Relaxed structures: In0.25Al0.625Ga0.125As0.125P0.875/In0.0625Al0.375Ga0.5625As on GaAs(110)

Each layer is strained to the substrate's lattice, and an alloy is one quasirandom cell.

Bulk In0.25Al0.625Ga0.125As0.125P0.875, strained in its (110) plane (10 Al, 2 As, 2 Ga, 4 In and 14 P atoms), relaxed in r2SCAN+rVV10:
32
Lattice="7.9917 0 0 0 11.302 0 0 0 7.8466" pbc="T T T"
P 5.995 4.319 0.865
As 2.001 4.35 0.885
Al 4.058 5.711 0.942
Al 7.936 5.668 0.895
P 2.004 9.968 0.859
Al 4.01 11.28 0.922
Al 7.975 11.268 0.931
P 5.985 9.88 0.956
P 4.004 1.317 2.849
P 7.98 1.229 2.946
In 6.013 2.839 2.929
As 7.894 6.969 2.944
In 2.022 8.476 2.919
Ga 5.976 8.483 2.935
In 1.977 2.803 2.968
P 4.099 7.005 2.952
P 6.085 9.798 4.923
Al 7.967 11.26 4.948
P 2.007 4.319 5.006
P 5.99 4.298 5.015
Al 7.979 5.634 4.999
Ga 4.017 5.676 4.955
P 1.9 9.881 5.015
In 4.018 11.261 4.961
Al 1.991 2.81 6.845
P 7.97 1.433 6.857
Al 5.996 2.836 6.875
P 4.001 7.129 6.865
P 7.987 7.107 6.872
Al 1.985 8.456 6.88
Al 6.006 8.455 6.872
P 4.009 1.517 6.957

Bulk In0.0625Al0.375Ga0.5625As, strained in its (110) plane (6 Al, 16 As, 9 Ga and 1 In atoms), relaxed in r2SCAN+rVV10:
32
Lattice="7.9917 0 0 0 11.302 0 0 0 8.0676" pbc="T T T"
In 0.001 0.011 1.007
As 1.998 4.234 1.007
As 5.993 4.232 1.011
Al 3.997 5.65 1.008
Al 7.989 5.651 1.008
As 2.088 9.801 1.009
As 5.91 9.801 1.009
Ga 4 11.295 1.013
As 3.995 1.409 3.025
Al 2.016 2.857 3.04
Ga 5.976 2.851 3.046
As 3.995 7.039 3.035
As 0 7.059 3.024
Ga 2.01 8.46 3.047
Ga 5.98 8.457 3.046
As 0.002 1.496 3.117
Ga 3.997 0.002 5.04
Ga 7.989 0.005 5.036
As 2.012 4.257 5.043
As 5.979 4.257 5.048
Ga 3.997 5.662 5.04
Ga 7.99 5.66 5.04
As 1.996 9.888 5.042
As 5.994 9.886 5.042
As 0 1.495 6.959
Al 2.016 2.85 7.044
Al 5.975 2.846 7.048
As 3.994 7.039 7.048
Al 2.011 8.46 7.04
Ga 5.98 8.455 7.039
As 3.995 1.404 7.061
As 0.001 7.06 7.06

A superlattice of the two layers (32 Al, 36 As, 22 Ga, 10 In and 28 P atoms), relaxed in r2SCAN:
128
Lattice="7.9917 0 0 0 11.302 0 0 0 31.8284" pbc="T T T"
P 5.988 4.288 0.84
As 2.008 4.329 0.859
Al 7.931 5.631 0.882
P 2 9.949 0.87
Al 4.013 11.229 0.927
Al 4.064 5.675 0.981
P 5.987 9.857 0.999
Al 7.972 11.218 1.005
P 4.003 1.296 2.833
In 1.975 2.781 2.95
In 6.015 2.812 2.917
As 7.892 6.921 2.941
In 2.019 8.426 2.91
Ga 5.978 8.438 2.948
P 7.981 1.208 2.983
P 4.101 6.968 2.978
P 6.086 9.766 4.929
P 2.008 4.284 5.005
P 5.992 4.261 5.014
Ga 4.018 5.638 4.97
Al 7.981 5.597 5.005
P 1.901 9.842 5.008
In 4.016 11.232 4.951
Al 7.97 11.226 4.966
Al 1.992 2.779 6.848
P 7.972 1.405 6.86
Al 5.996 2.804 6.879
P 4.001 7.095 6.872
P 7.987 7.072 6.879
Al 1.986 8.423 6.881
Al 6.005 8.421 6.876
P 4.009 1.483 6.959
As 2.001 4.314 8.743
P 5.995 4.285 8.72
P 2.004 9.936 8.708
Al 7.936 5.637 8.754
Al 4.058 5.679 8.79
P 5.986 9.852 8.797
Al 4.009 11.249 8.777
Al 7.976 11.234 8.764
P 4.003 1.273 10.72
P 7.98 1.19 10.767
In 1.976 2.763 10.829
In 6.012 2.799 10.787
As 7.892 6.941 10.808
P 4.098 6.988 10.787
In 2.017 8.454 10.78
Ga 5.975 8.46 10.776
Ga 4.016 5.645 12.77
P 6.087 9.761 12.773
Al 7.97 11.228 12.765
P 2.016 4.308 12.854
P 5.979 4.277 12.865
Al 7.977 5.596 12.863
P 1.898 9.846 12.897
In 4.017 11.229 12.851
P 7.984 1.521 14.543
Al 2 2.837 14.71
Al 5.987 2.828 14.73
P 3.994 7.046 14.69
Al 1.995 8.374 14.727
Al 5.994 8.367 14.685
P 3.996 1.512 14.833
P 7.991 7.039 14.76
In 0.002 0.056 16.623
Ga 3.997 0.042 16.705
As 1.99 4.259 16.714
As 5.999 4.266 16.719
Al 0 5.689 16.709
Al 3.994 5.684 16.655
As 2.088 9.824 16.697
As 5.906 9.825 16.66
As 3.994 1.435 18.732
Al 2.014 2.885 18.74
Ga 5.976 2.882 18.746
As 0 7.102 18.719
As 3.994 7.072 18.699
Ga 2.012 8.505 18.748
Ga 5.978 8.504 18.725
As 0.001 1.513 18.774
Ga 3.998 0.034 20.742
Ga 7.988 0.036 20.716
As 2.011 4.289 20.736
As 5.981 4.288 20.742
Ga 3.998 5.696 20.716
Ga 7.989 5.694 20.73
As 1.998 9.922 20.744
As 5.992 9.917 20.733
As 0 1.523 22.651
Al 2.015 2.881 22.733
Al 5.977 2.877 22.74
As 0.002 7.093 22.747
As 3.994 7.068 22.735
Al 2.012 8.49 22.733
Ga 5.98 8.488 22.733
As 3.996 1.44 22.753
In 0.002 0.047 24.786
Ga 4.001 0.026 24.766
As 1.997 4.268 24.756
As 5.995 4.267 24.763
Al 3.998 5.68 24.767
Al 7.99 5.682 24.755
As 2.089 9.833 24.765
As 5.909 9.831 24.775
As 3.994 1.452 26.764
Al 2.015 2.899 26.788
Ga 5.975 2.892 26.798
As 0.003 7.086 26.766
As 3.994 7.053 26.81
Ga 2.013 8.487 26.797
Ga 5.979 8.478 26.813
As 0.003 1.536 26.909
Ga 3.999 0.035 28.761
Ga 7.988 0.043 28.837
As 2.004 4.271 28.805
As 5.988 4.281 28.808
Ga 0 5.696 28.783
Ga 3.996 5.694 28.84
As 1.997 9.925 28.778
As 5.994 9.924 28.798
As 4.01 1.409 30.79
Al 2.002 2.816 30.78
Al 5.989 2.851 30.795
As 3.999 7.13 30.834
As 7.988 7.128 30.779
Al 1.998 8.543 30.802
Ga 5.993 8.545 30.834
As 7.976 1.414 30.876
